Relaxed crystal structures

WAl6 (Cmcm), relaxed in PBEsol:
{"group": "Cmcm", "cell": {"a": 7.678, "b": 6.764, "c": 8.994}, "sites": [["W", "4c", 0, 0.0476, 0.25], ["Al", "8e", 0.1739, 0, 0], ["Al", "8f", 0, 0.3737, 0.1029], ["Al", "8g", 0.1794, 0.7116, 0.25]]}

RuGa2Al4 (Cmcm), relaxed in r2SCAN:
{"group": "Cmcm", "cell": {"a": 7.457, "b": 6.459, "c": 9.064}, "sites": [["Ru", "4c", 0, 0.0359, 0.25], ["Al", "8e", 0.1791, 0, 0], ["Ga", "8f", 0, 0.3715, 0.103], ["Al", "8g", 0.1823, 0.707, 0.25]]}

CoZn2Al4 (Cmcm), relaxed in r2SCAN:
{"group": "Cmcm", "cell": {"a": 7.323, "b": 6.248, "c": 8.689}, "sites": [["Co", "4c", 0, 0.0307, 0.25], ["Al", "8e", 0.1756, 0, 0], ["Zn", "8f", 0, 0.3708, 0.1046], ["Al", "8g", 0.1881, 0.7133, 0.25]]}

IrZn2Al4 (Cmcm), relaxed in r2SCAN:
{"group": "Cmcm", "cell": {"a": 7.473, "b": 6.441, "c": 8.858}, "sites": [["Ir", "4c", 0, 0.0306, 0.25], ["Al", "8e", 0.1789, 0, 0], ["Zn", "8f", 0, 0.3815, 0.1054], ["Al", "8g", 0.1851, 0.7047, 0.25]]}

IrAl6 (Cmcm), relaxed in PBEsol:
{"group": "Cmcm", "cell": {"a": 7.478, "b": 6.519, "c": 8.979}, "sites": [["Ir", "4c", 0, 0.0317, 0.25], ["Al", "8e", 0.1841, 0, 0], ["Al", "8f", 0, 0.3596, 0.0998], ["Al", "8g", 0.1782, 0.6927, 0.25]]}

WAl4Si2 (Cmcm), relaxed in PBEsol:
{"group": "Cmcm", "cell": {"a": 7.65, "b": 6.388, "c": 9.156}, "sites": [["W", "4c", 0, 0.0772, 0.25], ["Al", "8e", 0.1764, 0, 0], ["Si", "8f", 0, 0.4094, 0.1097], ["Al", "8g", 0.1774, 0.7259, 0.25]]}

PtZn2Al4 (Cmcm), relaxed in r2SCAN:
{"group": "Cmcm", "cell": {"a": 7.621, "b": 6.38, "c": 8.939}, "sites": [["Pt", "4c", 0, 0.0271, 0.25], ["Al", "8e", 0.1859, 0, 0], ["Zn", "8f", 0, 0.3899, 0.1104], ["Al", "8g", 0.188, 0.7032, 0.25]]}
